Relaxed surfaces of ScAlHf2N2 (P63/mmc)

Miller indices refer to the conventional cell with roughly a = 3.2 Å, c = 19.3 Å. A slab's termination, or an adsorbate's site, needn't be the most stable one. Unless it was free, the lattice is the bulk crystal's, which may come from another functional.

A (10-10) slab (8 Al, 16 Hf, 16 N and 8 Sc atoms), relaxed in r2SCAN:
48
Lattice="3.1979 0 0 0 19.2904 0 0 0 28.8475" pbc="T T F"
Al 0 4.823 8
Hf 1.599 2.455 8.604
Hf 1.599 7.19 8.604
N 0 1.221 9.314
N 0 8.424 9.314
Sc 1.599 0.001 10.365
Al 1.599 4.823 10.407
Sc 1.599 9.644 10.365
Hf 0 2.558 11.23
Hf 0 7.087 11.23
N 0 11.035 11.227
N 0 17.901 11.227
N 1.599 1.268 12.123
N 1.599 8.377 12.123
Hf 1.599 12.149 12.13
Hf 1.599 16.786 12.13
Al 0 4.823 13.025
Sc 0 0.026 13.071
Sc 0 9.619 13.071
Al 0 14.468 13.1
Hf 1.599 2.547 13.937
Hf 1.599 7.098 13.937
N 1.599 10.984 13.933
N 1.599 17.952 13.933
N 0 1.339 14.915
N 0 8.306 14.915
Hf 0 12.192 14.911
Hf 0 16.744 14.911
Al 1.599 4.823 15.747
Sc 1.599 9.671 15.777
Al 1.599 14.468 15.823
Sc 1.599 19.264 15.777
Hf 0 2.504 16.717
Hf 0 7.141 16.717
N 0 10.913 16.725
N 0 18.022 16.725
N 1.599 1.389 17.62
N 1.599 8.256 17.62
Hf 1.599 12.203 17.618
Hf 1.599 16.733 17.618
Al 0 14.468 18.44
Sc 0 -0.001 18.482
Sc 0 9.646 18.482
N 1.599 10.866 19.533
N 1.599 18.07 19.533
Hf 0 12.101 20.243
Hf 0 16.835 20.243
Al 1.599 14.468 20.848

A (10-11) slab (8 Al, 16 Hf, 16 N and 8 Sc atoms), relaxed in r2SCAN with the first 24 atoms held:
48
Lattice="3.1979 0 0 1.599 19.4882 0 0 0 28.8389" pbc="T T F"
N 3.198 10.337 12.029
Sc 1.599 18.701 12.297
N 1.599 7.577 12.566
Al 3.198 3.987 12.983
N 3.198 17.255 13.022
Hf 1.599 11.402 13.115
Hf 1.599 1.592 13.572
Sc 3.198 8.76 13.668
Hf 1.599 15.928 13.765
Hf 1.599 6.118 14.221
N 3.198 0.265 14.314
Al 3.198 13.534 14.353
N 1.599 9.944 14.771
Sc 3.198 18.307 15.039
N 3.198 7.183 15.307
Al 1.599 3.593 15.724
N 1.599 16.862 15.764
Hf 3.198 11.009 15.856
Hf 3.198 1.199 16.313
Sc 1.599 8.367 16.409
Hf 3.198 15.534 16.506
Hf 3.198 5.725 16.963
Al 1.599 13.14 17.095
N 3.198 19.36 17.055
Al 3.198 4.692 7.966
Hf 1.599 2.271 8.253
N 3.198 0.951 8.783
Hf 1.599 6.942 8.918
Sc 3.198 19.081 9.641
N 3.198 8.045 9.795
N 1.599 17.585 10.295
Al 1.599 4.351 10.353
Hf 3.198 1.998 10.871
Sc 1.599 9.142 11.016
Hf 3.198 16.363 11.04
Hf 3.198 6.459 11.511
N 1.599 0.599 11.569
Al 1.599 13.979 11.735
N 3.198 9.482 17.489
Sc 1.599 17.921 17.701
N 1.599 6.726 18.021
Hf 1.599 10.63 18.582
N 3.198 16.556 18.585
Sc 3.198 7.956 19.05
Hf 1.599 15.242 19.122
Al 3.198 12.852 19.608
N 1.599 9.025 20.312
Hf 3.198 10.148 21.069

A (20-21) slab (16 Al, 32 Hf, 32 N and 16 Sc atoms), relaxed in r2SCAN with the first 54 atoms held:
96
Lattice="3.1979 0 0 1.599 38.6801 0 0 0 29.7992" pbc="T T F"
N 1.599 0.994 11.854
Sc 1.599 28.663 11.989
N 3.198 17.652 12.124
Al 1.599 33.473 12.334
N 1.599 7.965 12.354
Hf 3.198 21.507 12.401
Hf 1.599 11.82 12.631
Hf 3.198 26.067 12.728
Sc 1.599 38.284 12.679
Al 3.198 4.414 13.025
Hf 1.599 16.38 12.958
N 3.198 29.922 13.005
N 1.599 20.235 13.235
Sc 3.198 9.224 13.37
N 3.198 36.893 13.505
Al 3.198 14.034 13.715
N 1.599 27.206 13.735
Hf 1.599 2.067 13.782
Hf 1.599 31.061 14.012
Hf 1.599 6.628 14.109
Sc 3.198 18.844 14.061
Hf 1.599 35.621 14.339
N 1.599 10.482 14.386
Al 3.198 23.655 14.406
N 3.198 0.796 14.616
Sc 3.198 28.465 14.751
N 1.599 17.454 14.886
N 3.198 7.767 15.117
Al 3.198 33.275 15.097
Hf 1.599 21.308 15.163
Hf 3.198 11.622 15.393
Sc 3.198 38.085 15.442
Hf 1.599 25.869 15.49
Hf 3.198 16.182 15.721
Al 1.599 4.215 15.787
N 1.599 29.723 15.767
N 3.198 20.037 15.997
Sc 1.599 9.026 16.132
N 1.599 36.694 16.268
Hf 3.198 1.869 16.544
Al 1.599 13.836 16.478
N 3.198 27.008 16.498
Sc 1.599 18.646 16.823
Hf 3.198 30.863 16.774
Hf 3.198 6.429 16.872
N 3.198 10.284 17.148
Hf 3.198 35.423 17.102
Al 1.599 23.456 17.168
N 1.599 0.598 17.379
Sc 1.599 28.266 17.514
N 3.198 17.255 17.649
N 1.599 7.569 17.879
Hf 3.198 21.11 17.925
Al 1.599 33.077 17.859
Al 3.198 4.788 7.96
Hf 1.599 2.39 8.417
Hf 1.599 7.095 8.759
N 3.198 1.112 9.049
Al 3.198 24.002 9.323
N 3.198 8.269 9.567
Hf 1.599 21.605 9.778
Sc 3.198 38.504 10.007
Hf 1.599 26.308 10.103
Al 1.599 4.61 10.358
N 3.198 20.336 10.4
Sc 1.599 9.407 10.704
N 1.599 37.049 10.761
N 3.198 27.498 10.886
Hf 3.198 2.31 11.053
Hf 3.198 6.784 11.373
Sc 1.599 19.036 11.383
Hf 3.198 35.871 11.58
N 3.198 10.745 11.657
Al 1.599 23.843 11.738
Hf 1.599 11.477 18.125
Sc 1.599 37.889 18.125
Hf 3.198 25.69 18.241
Hf 1.599 15.946 18.451
N 3.198 29.459 18.51
N 1.599 19.907 18.736
Sc 3.198 8.852 18.802
Al 3.198 13.65 19.147
N 3.198 36.59 19.102
N 1.599 26.755 19.234
Sc 3.198 18.448 19.488
Hf 1.599 30.681 19.518
Hf 1.599 35.317 19.731
N 1.599 10.012 19.949
Sc 3.198 28.05 20.176
Al 3.198 32.969 20.385
N 1.599 17.159 20.451
Hf 3.198 11.175 20.748
Hf 3.198 15.883 21.084
N 1.599 29.204 21.361
Al 1.599 13.486 21.546
Hf 3.198 30.376 22.037

A (10-12) slab (8 Al, 16 Hf, 16 N and 8 Sc atoms), relaxed in r2SCAN:
48
Lattice="3.1979 0 0 0 20.0699 0 0 0 27.9351" pbc="T T F"
Hf 1.599 6.429 7.768
N 0 7.441 8.659
Al 1.599 3.653 8.903
Hf 0 1.262 9.042
N 1.599 19.943 9.393
Sc 1.599 8.342 10.034
Sc 0 18.501 10.053
Hf 0 5.681 10.224
N 1.599 16.925 10.509
Hf 0 15.629 11.087
N 0 9.403 11.199
Al 0 3.046 11.369
N 1.599 6.673 11.442
Al 1.599 13.161 11.463
Hf 1.599 0.648 11.596
N 0 19.238 12.093
Hf 1.599 10.359 12.279
Sc 0 7.658 12.648
Sc 1.599 17.784 12.66
Hf 1.599 4.971 12.891
N 0 16.252 13.143
N 1.599 8.793 13.83
Hf 1.599 14.849 13.763
Al 0 12.388 13.889
Al 1.599 2.332 14.046
N 0 5.926 14.105
Hf 0 19.941 14.172
N 1.599 18.538 14.793
Hf 0 9.749 15.044
Sc 1.599 7.062 15.287
Sc 0 17.005 15.275
Hf 0 4.361 15.656
N 1.599 15.551 15.842
Hf 0 14.072 16.339
Al 0 1.559 16.472
N 0 8.046 16.493
Al 1.599 11.674 16.566
N 1.599 5.316 16.737
Hf 1.599 19.16 16.848
N 0 17.864 17.426
Hf 1.599 9.038 17.711
Sc 0 6.377 17.901
Sc 1.599 16.288 17.882
N 0 14.846 18.542
Hf 1.599 13.458 18.893
Al 0 11.066 19.032
N 1.599 7.279 19.276
Hf 0 8.291 20.168
